Relaxed structures: Co3Sn2

One point defect at a time was put into Co3Sn2: Sn vacancy (6-fold site); Co-on-Sn antisite (6-fold site). The perfect cell has 30 atoms. Its lattice was held, and the atoms relaxed.

Co3Sn2 (R-3m), spin-polarized, relaxed in r2SCAN:
{"group": "R-3m", "cell": {"a": 5.298, "c": 19.443}, "sites": [["Co", "18h", 0.0078, 0.5039, 0.1129], ["Sn", "6c", 0, 0, 0.1057], ["Sn", "6c", 0, 0, 0.3332]]}

A neutral Sn vacancy (6-fold site) in Co3Sn2 (R-3m), 30-atom cell, spin-polarized, relaxed in r2SCAN:
29
Lattice="0 -3.0587 6.481 0 -6.1175 -6.481 7.9469 4.5881 0" pbc="T T T"
Sn 0 -6.08 -4.542
Co 4.008 -3.822 -4.295
Co 5.272 -1.556 -4.305
Co 1.303 -3.802 -4.215
Co 1.343 -6.881 -2.276
Co 6.604 -2.293 -2.276
Co 0 -4.589 -2.218
Co 5.294 -4.546 -2.199
Co 1.282 -2.303 -2.152
Co 3.998 -2.334 -2.2
Sn 2.644 -4.606 -2.002
Sn 5.303 -0.018 -2.002
Sn 2.431 -7.515 -0.012
Sn 5.293 -6.116 0
Sn 0 -3.325 0.014
Sn 5.515 -2.926 -0.012
Sn 2.654 -1.528 0
Sn 2.617 -4.604 2.026
Sn 5.33 -0.016 2.026
Co 1.34 -2.275 2.183
Co 3.939 -2.293 2.186
Co 2.675 -0.026 2.176
Co 6.607 2.313 2.183
Co 0 -4.619 2.287
Co 6.644 -2.273 2.266
Co 2.653 -3.016 4.282
Co 3.949 -0.804 4.281
Co 6.665 -0.774 4.329
Sn 0 -3.018 4.499

A neutral Sn vacancy (6-fold site) in Co3Sn2 (R-3m), 30-atom cell, spin-polarized, relaxed in PBEsol:
29
Lattice="0 -3.0087 6.2513 0 -6.0175 -6.2513 7.8169 4.5131 0" pbc="T T T"
Sn 0 -6.028 -4.415
Co 3.92 -3.735 -4.167
Co 5.226 -1.503 -4.181
Co 1.215 -3.717 -4.071
Co 1.293 -6.758 -2.219
Co 0 -4.575 -2.159
Co 6.524 -2.245 -2.219
Co 5.237 -4.456 -2.075
Co 3.963 -2.269 -2.086
Sn 2.64 -4.512 -1.99
Co 1.256 -2.316 -2.048
Sn 5.176 0.001 -1.99
Sn 2.392 -7.373 0.007
Sn 0 -3.307 0.042
Sn 5.425 -2.86 0.007
Sn 2.613 -1.502 -0.022
Sn 2.614 -4.503 2.048
Sn 5.203 0.01 2.048
Co 1.315 -2.258 2.081
Co 3.897 -2.23 2.084
Co 2.591 0.002 2.071
Co 6.502 2.255 2.081
Co 0 -4.606 2.216
Co 6.602 -2.212 2.18
Co 2.58 -2.951 4.176
Co 3.854 -0.765 4.166
Co 6.56 -0.812 4.203
Sn 0 -3.005 4.29
Sn 5.203 0.003 6.229

A neutral Co-on-Sn antisite (6-fold site) in Co3Sn2 (R-3m), 30-atom cell, spin-polarized, relaxed in r2SCAN:
30
Lattice="0 -3.0587 6.481 0 -6.1175 -6.481 7.9469 4.5881 0" pbc="T T T"
Sn 0 -6.109 -4.483
Co 1.235 -3.776 -4.286
Co 3.997 -3.806 -4.287
Co 5.296 -1.559 -4.287
Co 1.3 -6.872 -2.205
Co 0 -4.625 -2.179
Co 5.296 -4.545 -2.192
Co 1.283 -2.316 -2.188
Co 4.011 -2.324 -2.188
Co 6.647 -2.284 -2.205
Sn 2.642 -4.593 -2.04
Sn 5.305 -0.005 -2.04
Sn 2.476 -7.551 0.003
Co 0 -6.129 0.006
Sn 5.292 -6.116 -0.004
Sn 0 -3.238 0.005
Sn 5.471 -2.963 0.003
Sn 2.654 -1.528 -0.004
Sn 2.642 -4.59 2.045
Sn 5.305 -0.002 2.045
Co 0 -4.667 2.195
Co 1.353 -2.274 2.193
Co 3.95 -2.276 2.194
Co 6.712 -2.246 2.195
Co 2.651 -0.03 2.194
Co 6.594 2.314 2.193
Co 2.651 -3.016 4.289
Co 3.936 -0.794 4.293
Co 6.664 -0.786 4.293
Sn 0 -3.056 4.442

A neutral Co-on-Sn antisite (6-fold site) in Co3Sn2 (R-3m), 30-atom cell, spin-polarized, relaxed in PBEsol:
30
Lattice="0 -3.0087 6.2513 0 -6.0175 -6.2513 7.8169 4.5131 0" pbc="T T T"
Sn 0 -6.039 -4.291
Co 3.933 -3.729 -4.17
Co 5.235 -1.524 -4.168
Co 1.204 -3.717 -4.144
Co 1.279 -6.752 -2.092
Co 0 -4.543 -2.096
Co 5.234 -4.45 -2.079
Co 1.256 -2.306 -2.083
Co 3.965 -2.271 -2.082
Co 6.538 -2.239 -2.092
Sn 2.63 -4.508 -2.029
Sn 5.187 0.005 -2.029
Co 0 -6.034 -0.064
Sn 2.462 -7.425 0.032
Sn 0 -3.207 0.039
Sn 5.355 -2.912 0.032
Sn 2.604 -1.5 -0.031
Sn 2.623 -4.501 2.05
Sn 5.194 0.012 2.05
Co 0 -4.638 2.107
Co 1.323 -2.25 2.081
Co 3.884 -2.225 2.081
Co 6.613 -2.213 2.108
Co 2.582 -0.019 2.083
Co 6.494 2.263 2.081
Sn 0 -3.017 4.226
Co 2.582 -2.945 4.173
Co 3.852 -0.766 4.169
Co 6.561 -0.801 4.169
Sn 5.213 0.004 6.22
